Relaxed structures from a DFT study of Cu on Ge's site at the 90° Shockley partial in Ge (Fd-3m)

They can include metastable forms and reference structures, such as a clean host or a free molecule. Learned potentials proposed many of the starting structures, and made any amorphous part.

The defect in the dipole's cell (CuGe575, charge +1, net moment 0.8 μB), relaxed in r2SCAN:
576
Lattice="19.6782 -19.7375 0.0104 21.9969 19.7375 -0.0297 0 0 16.0607" pbc="T T T"
Ge 20.493 -16.853 0.009
Ge 22.777 -16.017 0.01
Ge 15.717 -13.577 0.007
Ge 22.688 -13.555 0.008
Ge 18.039 -12.744 0.009
Ge 24.968 -12.689 0.006
Ge 11.005 -10.304 0.013
Ge 18.015 -10.274 0.008
Ge 24.947 -10.243 0.004
Ge 20.339 -9.452 0.006
Ge 20.378 -6.987 0.009
Ge 27.279 -6.981 0
Ge 15.732 -6.162 0.002
Ge 22.704 -6.161 0.005
Ge 29.586 -6.183 0.021
Ge 8.616 -6.145 0.006
Ge 15.837 -3.691 0.004
Ge 22.82 -3.698 0.008
Ge 29.636 -3.736 0.038
Ge 3.829 -2.877 0.015
Ge 18.211 -2.882 0.005
Ge 25.155 -2.874 -0.001
Ge 18.527 -0.428 0.012
Ge 1.118 0.415 0.02
Ge 20.863 0.413 -0.007
Ge 28.179 2.827 -0.016
Ge 35.495 2.802 -0.009
Ge 7.669 2.923 -0.006
Ge 21.156 2.868 0.004
Ge 14.358 3.019 0.017
Ge 30.592 3.569 0.036
Ge 23.503 3.697 0.003
Ge 37.803 3.691 -0.014
Ge 16.662 3.762 0.005
Ge 30.642 6.078 0.011
Ge 16.723 6.199 0.005
Ge 23.614 6.162 0
Ge 32.988 6.924 -0.013
Ge 19.029 7.002 -0.001
Ge 25.954 6.972 0.002
Ge 25.986 9.443 -0.004
Ge 12.156 9.467 -0.016
Ge 19.051 9.452 -0.002
Ge 14.459 10.255 0.016
Ge 21.354 10.279 -0.009
Ge 28.319 10.256 0.003
Ge 14.432 12.69 0.045
Ge 21.317 12.739 -0.015
Ge 28.294 12.738 -0.01
Ge 16.723 13.5 -0.021
Ge 23.623 13.563 -0.016
Ge 23.522 16.026 -0.021
Ge 31.947 -2.989 0.148
Ge 3.485 -0.411 0.076
Ge 7.946 0.452 0.07
Ge 13.925 0.641 0.276
Ge 32.479 -0.655 0.789
Ge 11.603 0.65 1.305
Ge 34.8 -0.64 1.754
Ge 11.04 3.004 1.842
Ge 12.199 -6.085 1.942
Ge 12.236 -3.578 1.876
Ge 8.713 7.07 1.939
Ge 17.028 -16.859 2.011
Ge 19.326 -16.02 2.017
Ge 19.222 -13.56 2.014
Ge 26.119 -13.521 1.998
Ge 14.495 -12.801 2.015
Ge 21.526 -12.734 2.012
Ge 14.498 -10.302 2.008
Ge 21.497 -10.273 2.011
Ge 28.375 -10.243 1.984
Ge 16.837 -9.466 2.018
Ge 30.69 -9.492 2.004
Ge 9.838 -9.44 2.022
Ge 23.801 -9.438 2.013
Ge 30.686 -7.072 2.012
Ge 16.876 -6.985 2.022
Ge 23.836 -6.983 2.014
Ge 9.846 -6.928 2.01
Ge 19.222 -6.171 2.018
Ge 26.146 -6.165 2.007
Ge 5.035 -3.687 2.029
Ge 19.334 -3.702 2.024
Ge 26.242 -3.71 2.014
Ge 35.232 -3.031 2.01
Ge 21.684 -2.876 2.013
Ge 28.554 -2.909 2.047
Ge 7.358 -2.826 2.039
Ge 14.681 -2.818 1.99
Ge 21.961 -0.418 2.004
Ge 28.783 -0.443 1.988
Ge 17.494 0.419 2.042
Ge 24.326 0.41 1.96
Ge 39.327 0.411 1.954
Ge 4.257 2.89 2.011
Ge 17.72 2.877 2.017
Ge 24.649 2.864 2.009
Ge 34.157 3.52 1.994
Ge 20.042 3.7 2.014
Ge 27.036 3.658 2.011
Ge 6.503 3.771 1.978
Ge 13.271 3.898 1.998
Ge 34.151 6.045 1.99
Ge 27.122 6.136 2.007
Ge 20.149 6.159 2.007
Ge 13.297 6.306 2.01
Ge 29.486 6.92 2.035
Ge 15.609 7.031 2.013
Ge 22.469 6.99 2.006
Ge 29.507 9.425 2.011
Ge 15.613 9.46 2.02
Ge 22.504 9.455 2.002
Ge 17.908 10.275 2.005
Ge 24.824 10.278 2.001
Ge 17.869 12.72 2
Ge 24.799 12.748 1.996
Ge 20.155 13.555 1.993
Ge 27.12 13.579 1.998
Ge 20.048 16.009 1.982
Ge 22.33 16.848 1.982
Ge 21.988 19.31 1.979
Ge 32.978 -6.288 2.096
Ge 15.178 -0.384 2.086
Ge 4.662 0.436 2.082
Ge 31.694 2.758 2.11
Ge 32.967 -3.867 2.157
Ge 7.077 -0.354 2.193
Ge 31.067 0.357 2.462
Ge 11.741 -0.354 3.609
Ge 35.78 0.355 3.828
Ge 11.132 -2.765 3.91
Ge 38.181 -0.439 3.932
Ge 9.884 3.855 3.863
Ge 9.869 6.28 3.923
Ge 20.501 -16.85 4.024
Ge 22.783 -16.011 4.028
Ge 15.721 -13.584 4.017
Ge 22.681 -13.557 4.021
Ge 18.04 -12.751 4.02
Ge 24.971 -12.727 4.015
Ge 11.006 -10.305 4.025
Ge 18.018 -10.283 4.02
Ge 24.935 -10.28 4.016
Ge 20.339 -9.46 4.019
Ge 27.229 -9.463 3.999
Ge 13.334 -9.431 4.007
Ge 20.377 -6.996 4.021
Ge 27.235 -7.033 4.013
Ge 13.353 -6.925 3.985
Ge 29.545 -6.302 4.015
Ge 22.696 -6.166 4.02
Ge 8.685 -6.056 4.028
Ge 15.715 -6.132 4.027
Ge 29.571 -3.895 4.032
Ge 36.342 -3.78 4.04
Ge 22.806 -3.706 4.02
Ge 15.793 -3.65 4.037
Ge 8.672 -3.532 4.021
Ge 3.802 -2.885 4.024
Ge 18.189 -2.866 4.034
Ge 25.127 -2.884 4.017
Ge 3.46 -0.421 4.026
Ge 25.346 -0.423 4.003
Ge 1.128 0.422 3.996
Ge 20.867 0.414 4.045
Ge 27.658 0.379 3.97
Ge 28.16 2.815 4.048
Ge 35.48 2.823 3.974
Ge 14.294 2.91 3.983
Ge 21.163 2.87 4.023
Ge 7.616 3.02 4.012
Ge 16.608 3.706 4.021
Ge 23.509 3.699 4.015
Ge 37.801 3.684 3.982
Ge 16.701 6.161 4.018
Ge 23.622 6.168 4.013
Ge 32.994 6.922 4.008
Ge 19.012 6.977 4.013
Ge 25.964 6.986 4.01
Ge 12.159 7.071 4.016
Ge 19.042 9.43 4.007
Ge 12.153 9.49 4.021
Ge 26.002 9.466 4.007
Ge 14.47 10.237 4.037
Ge 21.344 10.267 4.009
Ge 28.342 10.295 4.011
Ge 21.31 12.728 4.001
Ge 28.34 12.794 4.002
Ge 16.727 13.515 4.019
Ge 23.613 13.554 4
Ge 23.503 16.015 3.991
Ge 18.906 16.844 3.993
Ge 18.498 -0.411 4.094
Ge 14.036 0.446 4.068
Ge 30.601 3.579 4.145
Ge 30.64 6.083 4.078
Ge 14.456 12.659 4.068
Ge 31.803 -3.005 4.173
Ge 8.042 0.631 4.297
Ge 31.221 -0.659 4.734
Ge 10.355 0.64 5.341
Ge 28.91 -0.644 5.781
Ge 34.899 -0.457 5.934
Ge 39.353 0.411 5.936
Ge 10.919 2.982 5.872
Ge 17.009 -16.863 6.027
Ge 19.313 -16.029 6.031
Ge 19.216 -13.567 6.032
Ge 26.115 -13.507 6.038
Ge 14.547 -12.744 6.025
Ge 21.521 -12.743 6.031
Ge 14.525 -10.264 6.012
Ge 21.488 -10.283 6.03
Ge 28.382 -10.254 6.002
Ge 23.791 -9.457 6.023
Ge 30.684 -9.46 6.035
Ge 9.838 -9.444 6.034
Ge 16.857 -9.448 6.025
Ge 16.892 -6.978 6.024
Ge 23.816 -7.007 6.029
Ge 30.681 -7.037 6.045
Ge 9.846 -6.937 6.032
Ge 19.233 -6.168 6.028
Ge 26.12 -6.203 6.022
Ge 12.194 -6.091 6.009
Ge 26.185 -3.765 6.03
Ge 5.015 -3.705 6.024
Ge 19.347 -3.706 6.03
Ge 12.225 -3.587 5.985
Ge 28.487 -3.026 6.018
Ge 21.694 -2.875 6.03
Ge 35.174 -2.928 6.017
Ge 7.32 -2.819 6.017
Ge 21.985 -0.421 6.044
Ge 24.315 0.421 6.031
Ge 4.26 2.902 6.026
Ge 17.707 2.872 6.033
Ge 24.636 2.876 6.032
Ge 13.231 3.743 6
Ge 20.038 3.694 6.028
Ge 27.007 3.685 6.033
Ge 34.307 3.66 6.019
Ge 6.513 3.793 6.041
Ge 34.226 6.138 6.01
Ge 13.266 6.19 6.009
Ge 20.145 6.157 6.023
Ge 27.111 6.158 6.026
Ge 8.727 7.048 5.957
Ge 15.577 6.982 6.028
Ge 22.468 6.983 6.021
Ge 15.6 9.42 6.038
Ge 22.502 9.448 6.016
Ge 29.499 9.453 6.027
Ge 17.902 10.24 6.016
Ge 24.823 10.269 6.015
Ge 17.878 12.683 6.009
Ge 24.791 12.738 6.008
Ge 20.156 13.552 6.008
Ge 27.111 13.564 6.008
Ge 20.065 16.013 6.001
Ge 22.345 16.852 6.002
Ge 22.035 19.32 5.978
Ge 32.984 -6.273 6.075
Ge 32.956 -3.852 6.128
Ge 14.638 -2.816 6.07
Ge 6.793 -0.381 6.126
Ge 4.486 0.431 6.063
Ge 17.325 0.426 6.107
Ge 31.983 2.796 6.127
Ge 29.463 6.963 6.052
Ge 14.898 -0.347 6.207
Ge 32.626 0.381 6.405
Ge 10.223 -0.388 7.62
Ge 10.856 -2.801 7.917
Ge 27.946 0.343 7.879
Ge 36.035 0.376 7.913
Ge 9.886 3.844 7.913
Ge 20.493 -16.853 8.043
Ge 22.777 -16.017 8.042
Ge 15.729 -13.566 8.039
Ge 22.687 -13.556 8.039
Ge 18.047 -12.738 8.041
Ge 24.967 -12.69 8.037
Ge 11.009 -10.297 8.043
Ge 18.019 -10.269 8.039
Ge 24.944 -10.245 8.035
Ge 13.345 -9.455 8.023
Ge 20.341 -9.45 8.039
Ge 27.247 -9.428 8.01
Ge 13.38 -6.965 8.001
Ge 20.377 -6.985 8.042
Ge 27.273 -6.986 8.029
Ge 15.735 -6.159 8.035
Ge 22.702 -6.161 8.039
Ge 29.58 -6.186 8.047
Ge 8.616 -6.144 8.037
Ge 36.333 -3.801 7.995
Ge 8.53 -3.665 8.027
Ge 15.841 -3.688 8.037
Ge 22.815 -3.697 8.044
Ge 3.83 -2.875 8.049
Ge 18.216 -2.88 8.041
Ge 25.145 -2.872 8.038
Ge 25.528 -0.426 7.972
Ge 38.336 -0.438 7.973
Ge 20.874 0.413 8.041
Ge 28.216 2.812 7.995
Ge 35.518 2.816 8.028
Ge 7.667 2.923 8.025
Ge 21.159 2.868 8.039
Ge 14.357 3.019 8.048
Ge 23.505 3.698 8.042
Ge 37.819 3.704 8.019
Ge 16.661 3.762 8.038
Ge 30.652 6.084 8.038
Ge 16.723 6.199 8.038
Ge 23.613 6.162 8.033
Ge 9.861 6.269 7.967
Ge 32.997 6.934 8.016
Ge 12.161 7.042 8.011
Ge 19.029 7.003 8.031
Ge 25.953 6.973 8.035
Ge 25.985 9.445 8.028
Ge 12.157 9.467 8.018
Ge 19.051 9.451 8.03
Ge 14.464 10.244 8.044
Ge 21.354 10.28 8.024
Ge 28.318 10.262 8.036
Ge 21.318 12.74 8.019
Ge 28.293 12.742 8.022
Ge 16.729 13.501 8.003
Ge 23.623 13.566 8.018
Ge 23.523 16.029 8.015
Ge 18.902 16.832 8.002
Ge 29.623 -3.739 8.063
Ge 3.484 -0.41 8.113
Ge 18.534 -0.426 8.051
Ge 1.116 0.415 8.063
Ge 7.943 0.451 8.101
Ge 30.629 3.576 8.068
Ge 14.444 12.675 8.067
Ge 31.939 -2.993 8.169
Ge 13.924 0.641 8.307
Ge 32.461 -0.632 8.661
Ge 11.601 0.65 9.336
Ge 34.771 -0.644 9.721
Ge 12.237 -3.578 9.907
Ge 11.038 3.004 9.874
Ge 17.029 -16.859 10.049
Ge 19.223 -13.559 10.047
Ge 26.12 -13.517 10.029
Ge 14.499 -12.797 10.045
Ge 21.528 -12.732 10.045
Ge 14.501 -10.299 10.039
Ge 21.499 -10.273 10.043
Ge 28.377 -10.237 10.015
Ge 16.839 -9.464 10.049
Ge 30.689 -9.48 10.035
Ge 23.803 -9.435 10.044
Ge 30.686 -7.054 10.045
Ge 23.839 -6.982 10.046
Ge 9.847 -6.928 10.041
Ge 26.148 -6.16 10.037
Ge 12.2 -6.085 9.974
Ge 26.255 -3.708 10.046
Ge 35.224 -3.03 10.012
Ge 14.681 -2.817 10.021
Ge 22.001 -0.419 10.042
Ge 28.872 -0.443 9.99
Ge 24.388 0.4 10.007
Ge 39.335 0.411 10.02
Ge 4.258 2.892 10.044
Ge 17.721 2.878 10.049
Ge 24.672 2.859 10.035
Ge 34.159 3.527 10.018
Ge 27.063 3.642 10.031
Ge 20.043 3.701 10.046
Ge 6.504 3.774 10.01
Ge 13.27 3.897 10.029
Ge 34.158 6.05 10.017
Ge 27.131 6.126 10.03
Ge 20.149 6.16 10.04
Ge 13.297 6.305 10.041
Ge 15.609 7.032 10.046
Ge 22.469 6.991 10.038
Ge 8.714 7.074 9.97
Ge 29.509 9.426 10.04
Ge 22.503 9.456 10.034
Ge 17.907 10.276 10.035
Ge 24.824 10.279 10.032
Ge 17.866 12.721 10.029
Ge 24.798 12.748 10.028
Ge 20.153 13.555 10.026
Ge 27.119 13.579 10.031
Ge 20.049 16.008 10.015
Ge 22.328 16.848 10.019
Ge 21.994 19.311 10.033
Ge 19.326 -16.019 10.052
Ge 9.84 -9.44 10.053
Ge 16.88 -6.982 10.054
Ge 32.985 -6.295 10.104
Ge 19.225 -6.169 10.052
Ge 5.035 -3.687 10.062
Ge 19.341 -3.7 10.06
Ge 21.694 -2.874 10.054
Ge 28.561 -2.893 10.075
Ge 7.357 -2.826 10.072
Ge 15.178 -0.384 10.118
Ge 4.663 0.437 10.117
Ge 17.493 0.42 10.076
Ge 31.73 2.702 10.114
Ge 29.492 6.919 10.059
Ge 15.612 9.462 10.053
Ge 32.965 -3.876 10.182
Ge 7.078 -0.353 10.226
Ge 31.178 0.262 10.493
Ge 11.74 -0.355 11.638
Ge 11.131 -2.765 11.941
Ge 35.677 0.321 11.856
Ge 9.885 3.857 11.895
Ge 15.711 -13.595 12.047
Ge 24.979 -12.713 12.047
Ge 24.95 -10.261 12.046
Ge 13.334 -9.433 12.037
Ge 27.246 -9.433 12.029
Ge 27.269 -6.991 12.043
Ge 13.354 -6.927 12.016
Ge 29.578 -6.222 12.045
Ge 25.445 -0.427 12.05
Ge 38.122 -0.446 11.969
Ge 1.135 0.425 12.038
Ge 27.802 0.362 12.032
Ge 35.456 2.801 12.004
Ge 14.293 2.909 12.013
Ge 21.17 2.869 12.049
Ge 7.616 3.022 12.043
Ge 23.519 3.695 12.039
Ge 37.783 3.67 12.015
Ge 23.626 6.164 12.04
Ge 9.869 6.283 11.955
Ge 32.994 6.918 12.034
Ge 19.011 6.98 12.044
Ge 25.97 6.979 12.033
Ge 12.158 7.074 12.045
Ge 19.039 9.433 12.039
Ge 12.151 9.496 12.05
Ge 26.005 9.46 12.034
Ge 21.343 10.268 12.041
Ge 28.344 10.291 12.04
Ge 21.307 12.728 12.034
Ge 28.341 12.79 12.033
Ge 16.72 13.519 12.045
Ge 23.611 13.553 12.032
Ge 23.502 16.013 12.025
Ge 18.893 16.845 12.021
Ge 20.504 -16.847 12.058
Ge 22.786 -16.005 12.06
Ge 22.688 -13.548 12.052
Ge 18.034 -12.757 12.052
Ge 11.008 -10.308 12.056
Ge 18.017 -10.286 12.051
Ge 20.34 -9.46 12.051
Ge 20.384 -6.995 12.053
Ge 22.706 -6.161 12.053
Ge 8.685 -6.058 12.059
Ge 15.715 -6.133 12.058
Ge 29.678 -3.787 12.059
Ge 36.328 -3.777 12.054
Ge 15.794 -3.65 12.068
Ge 22.828 -3.702 12.057
Ge 8.672 -3.534 12.052
Ge 3.8 -2.886 12.058
Ge 18.189 -2.866 12.065
Ge 25.158 -2.878 12.057
Ge 31.916 -2.839 12.14
Ge 3.465 -0.42 12.064
Ge 18.506 -0.412 12.122
Ge 14.034 0.446 12.097
Ge 20.88 0.412 12.072
Ge 28.189 2.814 12.071
Ge 30.617 3.559 12.136
Ge 16.607 3.709 12.051
Ge 30.648 6.07 12.093
Ge 16.7 6.163 12.051
Ge 14.466 10.245 12.068
Ge 14.446 12.671 12.094
Ge 8.045 0.633 12.328
Cu 31.231 -0.622 12.697
Ge 10.357 0.641 13.371
Ge 29.098 -0.518 13.944
Ge 34.711 -0.514 13.948
Ge 10.921 2.983 13.902
Ge 14.513 -10.282 14.043
Ge 28.383 -10.247 14.032
Ge 12.193 -6.094 14.039
Ge 12.223 -3.589 14.015
Ge 35.169 -2.948 14.049
Ge 7.321 -2.82 14.048
Ge 24.338 0.415 14.047
Ge 39.323 0.404 13.959
Ge 34.261 3.604 14.049
Ge 13.232 3.744 14.029
Ge 34.195 6.101 14.041
Ge 13.266 6.191 14.037
Ge 22.47 6.981 14.047
Ge 8.728 7.054 13.988
Ge 22.503 9.446 14.045
Ge 17.898 10.245 14.047
Ge 24.824 10.265 14.043
Ge 17.869 12.688 14.039
Ge 24.793 12.734 14.037
Ge 20.149 13.552 14.038
Ge 27.111 13.561 14.038
Ge 20.053 16.012 14.029
Ge 22.335 16.85 14.032
Ge 22.018 19.318 14.006
Ge 17.001 -16.868 14.054
Ge 19.307 -16.03 14.061
Ge 19.215 -13.566 14.062
Ge 26.118 -13.503 14.069
Ge 14.526 -12.77 14.054
Ge 21.523 -12.738 14.061
Ge 21.496 -10.275 14.061
Ge 16.849 -9.46 14.055
Ge 30.682 -9.451 14.062
Ge 9.838 -9.449 14.064
Ge 23.803 -9.441 14.053
Ge 16.888 -6.985 14.054
Ge 23.842 -6.985 14.06
Ge 30.68 -7.024 14.07
Ge 9.845 -6.941 14.062
Ge 32.976 -6.259 14.106
Ge 19.232 -6.173 14.057
Ge 26.153 -6.165 14.053
Ge 32.933 -3.829 14.124
Ge 5.017 -3.708 14.054
Ge 19.349 -3.708 14.059
Ge 26.262 -3.716 14.064
Ge 21.698 -2.876 14.059
Ge 28.58 -2.924 14.054
Ge 14.636 -2.817 14.1
Ge 21.999 -0.422 14.067
Ge 4.495 0.433 14.094
Ge 17.323 0.425 14.13
Ge 31.909 2.729 14.145
Ge 4.264 2.904 14.056
Ge 17.707 2.871 14.061
Ge 24.642 2.872 14.056
Ge 20.039 3.693 14.053
Ge 27.013 3.683 14.051
Ge 6.516 3.796 14.072
Ge 20.146 6.157 14.051
Ge 27.113 6.153 14.052
Ge 29.469 6.95 14.073
Ge 15.575 6.988 14.059
Ge 15.595 9.429 14.071
Ge 29.501 9.443 14.054
Ge 6.799 -0.381 14.156
Ge 14.896 -0.348 14.235
Ge 32.349 0.258 14.549
Ge 10.225 -0.388 15.651
Ge 10.856 -2.802 15.947
Ge 27.907 0.368 15.934
Ge 35.937 0.354 15.907
Ge 9.887 3.845 15.942
Ge 27.249 -9.424 16.041
Ge 13.377 -6.97 16.03
Ge 36.321 -3.804 16.037
Ge 25.5 -0.426 16.018
Ge 38.274 -0.445 15.978
Ge 9.861 6.269 15.997
Ge 12.161 7.042 16.038
Ge 18.891 16.832 16.031
Ge 13.34 -9.461 16.053
Ge 8.531 -3.666 16.056
